Relaxed surfaces of CaPdIn2 (Cmcm)

Miller indices refer to the conventional cell with roughly a = 4.4 Å, b = 10.4 Å, c = 7.8 Å. A slab's termination, or an adsorbate's site, needn't be the most stable one. Unless it was free, the lattice is the bulk crystal's, which may come from another functional.

A (010) slab (4 Ca, 8 In and 4 Pd atoms), relaxed in r2SCAN:
16
Lattice="4.4712 0 0 0 7.7985 0 0 0 24.0777" pbc="T T F"
Ca 0 1.95 7.666
In 2.236 4.342 8.348
In 2.236 7.356 8.348
Pd 0 5.849 9.058
Pd 2.236 1.95 9.753
In 0 0.391 10.558
In 0 3.509 10.558
Ca 2.236 5.849 11.392
Ca 2.236 1.95 12.685
In 0 4.29 13.52
In 0 7.408 13.52
Pd 2.236 5.849 14.324
Pd 0 1.95 15.02
In 2.236 0.443 15.73
In 2.236 3.456 15.73
Ca 0 5.849 16.412

A (010) slab with H added as an adsorbate (8 Ca, 1 H, 16 In and 8 Pd atoms), relaxed in r2SCAN with the first 16 atoms held:
33
Lattice="-8.9424 0 0 -4.4712 -7.7985 0 0 0 24.0777" pbc="T T F"
Ca -8.942 -5.849 6.416
Ca -4.471 -5.849 6.416
In -6.707 -3.456 7.098
In -2.236 -3.456 7.098
In -6.707 -0.443 7.098
In -2.236 -0.443 7.098
Pd -8.942 -1.95 7.808
Pd -4.471 -1.95 7.808
Pd -11.178 -5.849 8.503
Pd -6.707 -5.849 8.503
In -8.942 -7.408 9.308
In -4.471 -7.408 9.308
In -8.942 -4.29 9.308
In -4.471 -4.29 9.308
Ca -6.707 -1.95 10.142
Ca -2.236 -1.95 10.142
Ca -6.707 -5.868 11.45
Ca -11.178 -5.844 11.434
In -8.913 -3.487 12.291
In -4.5 -3.487 12.291
In -8.926 -0.376 12.284
In -4.488 -0.376 12.284
Pd -2.236 -1.932 12.959
Pd -6.707 -1.958 13.165
Pd -8.93 -5.846 13.787
Pd -4.483 -5.846 13.787
In -11.178 -4.417 14.353
In -11.178 -7.4 14.535
In -6.707 -7.376 14.515
In -6.707 -4.343 14.531
Ca -9.101 -2.001 15.21
Ca -4.312 -2.001 15.21
H -2.236 -3.274 15.886

A (010) slab with H added as an adsorbate (8 Ca, 1 H, 16 In and 8 Pd atoms), relaxed in r2SCAN with the first 16 atoms held:
33
Lattice="-8.9424 0 0 -4.4712 -7.7985 0 0 0 24.0777" pbc="T T F"
Ca -8.942 -5.849 6.416
Ca -4.471 -5.849 6.416
In -6.707 -3.456 7.098
In -2.236 -3.456 7.098
In -6.707 -0.443 7.098
In -2.236 -0.443 7.098
Pd -8.942 -1.95 7.808
Pd -4.471 -1.95 7.808
Pd -11.178 -5.849 8.503
Pd -6.707 -5.849 8.503
In -8.942 -7.408 9.308
In -4.471 -7.408 9.308
In -8.942 -4.29 9.308
In -4.471 -4.29 9.308
Ca -6.707 -1.95 10.142
Ca -2.236 -1.95 10.142
Ca -6.72 -5.835 11.433
Ca -11.167 -5.843 11.455
In -8.948 -0.352 12.238
In -4.477 -3.559 12.321
In -8.94 -3.45 12.263
In -4.471 -0.394 12.252
Pd -6.704 -1.884 13.084
Pd -2.239 -1.903 13.088
Pd -8.971 -5.793 13.769
Pd -4.475 -5.888 13.944
In -6.799 -7.323 14.499
In -11.143 -4.281 14.509
In -6.756 -4.29 14.487
In -11.077 -7.337 14.605
H -4.183 -7.001 15.22
Ca -4.479 -1.97 15.201
Ca -8.937 -1.759 15.179

A (010) slab with CO added as an adsorbate (1 C, 8 Ca, 16 In, 1 O and 8 Pd atoms), relaxed in r2SCAN with the first 16 atoms held:
34
Lattice="-8.9424 0 0 -4.4712 -7.7985 0 0 0 24.0777" pbc="T T F"
Ca -8.942 -5.849 6.416
Ca -4.471 -5.849 6.416
In -6.707 -3.456 7.098
In -2.236 -3.456 7.098
In -6.707 -0.443 7.098
In -2.236 -0.443 7.098
Pd -8.942 -1.95 7.808
Pd -4.471 -1.95 7.808
Pd -11.178 -5.849 8.503
Pd -6.707 -5.849 8.503
In -8.942 -7.408 9.308
In -4.471 -7.408 9.308
In -8.942 -4.29 9.308
In -4.471 -4.29 9.308
Ca -6.707 -1.95 10.142
Ca -2.236 -1.95 10.142
Ca -11.18 -5.856 11.441
Ca -6.709 -5.842 11.441
In -8.944 -3.507 12.283
In -4.472 -3.501 12.291
In -8.944 -0.392 12.283
In -4.472 -0.398 12.291
Pd -6.72 -1.95 13.027
Pd -2.234 -1.95 13.121
Pd -4.456 -5.861 13.794
Pd -8.927 -5.836 13.794
In -11.142 -7.389 14.497
In -6.713 -7.351 14.489
In -11.184 -4.347 14.489
In -6.671 -4.309 14.497
Ca -8.93 -1.95 15.265
Ca -4.553 -1.95 15.311
C -6.574 -1.95 16.705
O -7.61 -1.95 17.278

A (010) slab with CO added as an adsorbate (1 C, 8 Ca, 16 In, 1 O and 8 Pd atoms), relaxed in r2SCAN with the first 16 atoms held:
34
Lattice="-8.9424 0 0 -4.4712 -7.7985 0 0 0 24.0777" pbc="T T F"
Ca -8.942 -5.849 6.416
Ca -4.471 -5.849 6.416
In -6.707 -3.456 7.098
In -2.236 -3.456 7.098
In -6.707 -0.443 7.098
In -2.236 -0.443 7.098
Pd -8.942 -1.95 7.808
Pd -4.471 -1.95 7.808
Pd -11.178 -5.849 8.503
Pd -6.707 -5.849 8.503
In -8.942 -7.408 9.308
In -4.471 -7.408 9.308
In -8.942 -4.29 9.308
In -4.471 -4.29 9.308
Ca -6.707 -1.95 10.142
Ca -2.236 -1.95 10.142
Ca -11.174 -5.857 11.442
Ca -6.71 -5.857 11.443
In -8.942 -3.499 12.291
In -4.471 -3.51 12.256
In -8.942 -0.401 12.294
In -4.471 -0.4 12.269
Pd -6.695 -1.929 13.093
Pd -2.247 -1.929 13.09
Pd -8.942 -5.86 13.771
Pd -4.471 -5.836 13.758
In -11.193 -7.339 14.525
In -6.692 -7.339 14.529
In -11.17 -4.319 14.481
In -6.714 -4.319 14.479
Ca -4.469 -1.939 15.18
Ca -8.944 -1.904 15.258
C -8.934 -0.006 16.932
O -4.461 -6.999 17.742
